Relaxed structures: P-3m1 La2O3(0001) on P63/mmc InGaO3(0001)

3 cells of La2O3(0001) on 4 of InGaO3(0001), with [01-10] along [11-20]; the film is strained by −2.3% and −2.3% in the plane and +2.9% along its normal. The learned potential PET-MAD placed the film on the substrate, for up to three pairs of terminations. DFT then relaxed up to 6 Å on each side of the interface, with the rest of the substrate held and the rest of the film rigid, and the same atoms of each slab alone.

The interface (12 Ga, 12 In, 18 La and 63 O atoms), relaxed in r2SCAN+rVV10:
105
Lattice="-6.643 0 0 3.3215 -5.753 0 0 0 51.2" pbc="T T F"
O -2.057 -3.109 6.852
O -3.718 -0.233 6.852
Ga -1.288 -4.582 7.553
Ga -2.949 -1.706 7.553
O -1.617 -4.769 9.334
O -3.278 -1.892 9.334
O 1.619 -4.818 9.417
O -0.042 -1.941 9.417
In 1.618 -2.9 10.372
In -0.043 -0.024 10.372
In 0.03 -5.734 10.529
In -1.631 -2.858 10.529
O -3.312 -3.828 11.459
O -0.011 -3.84 11.536
O -4.972 -0.952 11.459
O -1.672 -0.963 11.536
Ga -3.322 -3.835 13.453
Ga 0 -3.835 13.453
O -1.661 -2.877 13.453
O 1.661 -2.877 13.453
Ga -4.982 -0.959 13.453
Ga -1.661 -0.959 13.453
O -3.322 0 13.453
O 0 0 13.453
O -3.322 -3.835 15.408
O 0 -3.835 15.408
O -4.982 -0.959 15.408
O -1.661 -0.959 15.408
In -1.661 -2.877 16.46
In 1.661 -2.877 16.46
In -3.322 0 16.46
In 0 0 16.46
O -1.661 -4.794 17.511
O 1.661 -4.794 17.511
O -3.322 -1.918 17.511
O 0 -1.918 17.511
Ga -1.661 -4.794 19.467
Ga 1.661 -4.794 19.467
O -1.661 -2.877 19.467
O 1.661 -2.877 19.467
Ga -3.322 -1.918 19.467
Ga 0 -1.918 19.467
O -3.322 0 19.467
O 0 0 19.467
O -1.655 -4.806 21.413
O 1.644 -4.791 21.364
O -0.04 -1.92 21.409
O -3.275 -1.909 21.508
In 0.002 -0.017 22.295
In 1.633 -2.907 22.433
In -0.016 -5.708 22.551
In -1.671 -2.878 22.603
O -3.359 -3.956 23.521
O -0.027 -3.787 23.466
O -4.991 -1.052 23.606
O -1.619 -0.566 23.688
Ga 2.359 -4.879 24.93
Ga -5.249 -1.507 25.414
O 1.643 -3.39 25.715
O -0.002 -0.314 25.946
O -4.227 -1.076 26.884
O -1.006 -3.126 27.268
La -2.063 -1.244 27.931
La -2.091 -4.984 28.032
La 1.15 -3.105 28.158
O 2.286 -5.012 28.44
O -3.083 -2.727 29.487
O -0.246 -4.984 29.564
O 0.274 -1.391 29.572
La 2.296 -5.027 31.067
La -1.029 -3.078 31.145
La -4.337 -1.149 31.133
O -2.188 -4.985 31.82
O 1.219 -3.133 31.788
O -2.101 -1.124 31.837
O 2.296 -4.999 33.624
O -1.025 -3.081 33.624
O -4.346 -1.164 33.624
La -2.131 -4.998 34.318
La 1.19 -3.081 34.318
La -2.131 -1.163 34.318
O 0.084 -5.001 35.862
O -3.237 -3.083 35.862
O 0.084 -1.165 35.862
La 2.298 -4.998 37.404
La -1.023 -3.08 37.404
La -4.345 -1.162 37.404
O -2.131 -4.998 38.098
O 1.19 -3.081 38.098
O -2.131 -1.163 38.098
O 2.298 -4.998 39.867
O -1.023 -3.08 39.867
O -4.345 -1.163 39.867
La -2.133 -5 40.575
La 1.188 -3.082 40.575
La -2.133 -1.164 40.575
O 0.088 -4.995 42.114
O -3.233 -3.077 42.114
O 0.088 -1.159 42.114
La 2.296 -4.999 43.682
La -1.026 -3.081 43.682
La -4.347 -1.164 43.682
O -2.131 -4.999 44.366
O 1.19 -3.081 44.366
O -2.131 -1.163 44.366

The strained slab of P-3m1 La2O3(0001) alone (18 La and 27 O atoms), relaxed in r2SCAN+rVV10:
45
Lattice="-6.643 0 0 3.3215 -5.753 0 0 0 30.24" pbc="T T F"
O 2.283 -4.987 6.637
O -1.038 -3.069 6.637
O -4.36 -1.151 6.637
La -2.146 -4.987 7.306
La 1.176 -3.069 7.306
La -2.146 -1.151 7.306
O 0.069 -4.987 8.858
O -3.253 -3.07 8.858
O 0.069 -1.152 8.858
La 2.282 -4.988 10.395
La -1.039 -3.07 10.395
La -4.361 -1.152 10.395
O -2.146 -4.988 11.095
O 1.176 -3.07 11.095
O -2.146 -1.152 11.095
O 2.282 -4.988 12.884
O -1.039 -3.07 12.884
O -4.361 -1.153 12.884
La -2.145 -4.987 13.578
La 1.176 -3.07 13.578
La -2.145 -1.152 13.578
O 0.07 -4.99 15.122
O -3.251 -3.072 15.122
O 0.07 -1.154 15.122
La 2.284 -4.987 16.664
La -1.037 -3.069 16.664
La -4.359 -1.151 16.664
O -2.145 -4.987 17.358
O 1.176 -3.07 17.358
O -2.145 -1.152 17.358
O 2.284 -4.987 19.127
O -1.038 -3.07 19.127
O -4.359 -1.152 19.127
La -2.148 -4.989 19.836
La 1.174 -3.071 19.836
La -2.147 -1.153 19.836
O 0.074 -4.984 21.374
O -3.248 -3.066 21.374
O 0.074 -1.149 21.374
La 2.282 -4.988 22.942
La -1.04 -3.071 22.942
La -4.361 -1.153 22.942
O -2.146 -4.988 23.627
O 1.176 -3.07 23.627
O -2.146 -1.152 23.627
